Relaxed surfaces of GeS2 (Ibam)

Miller indices refer to the conventional cell with roughly a = 5.5 Å, b = 9.6 Å, c = 5.9 Å. A slab's termination, or an adsorbate's site, needn't be the most stable one. Unless it was free, the lattice is the bulk crystal's, which may come from another functional.

A (130) slab (10 Ge and 20 S atoms), relaxed in r2SCAN+rVV10:
30
Lattice="5.8593 0 0 -2.9296 10.0152 0 0 0 27.549" pbc="T T F"
S 0 4.791 6.949
S 2.93 2.827 8.266
Ge 1.465 4.469 8.588
Ge 4.394 4.469 8.588
S 2.93 6.132 8.855
S 0 0.125 9.503
S 0 4.104 10.226
S 0 7.863 10.202
Ge -1.471 9.344 10.982
Ge 1.471 9.344 10.982
S 2.93 0.819 11.744
S 2.93 4.45 12.206
S 2.93 8.534 12.458
S 0 2.221 13.377
Ge 1.464 3.856 13.775
Ge 4.396 3.856 13.775
S 0 5.491 14.172
S 0 9.193 15.091
S 2.93 3.262 15.343
S 2.93 6.893 15.805
Ge -1.459 8.383 16.567
Ge 1.459 8.383 16.567
S 0 3.608 17.323
S 2.93 9.864 17.347
S 0 7.587 18.046
S 2.93 1.58 18.694
Ge 1.465 3.242 18.961
Ge 4.394 3.242 18.961
S 2.93 4.885 19.283
S 0 2.921 20.601
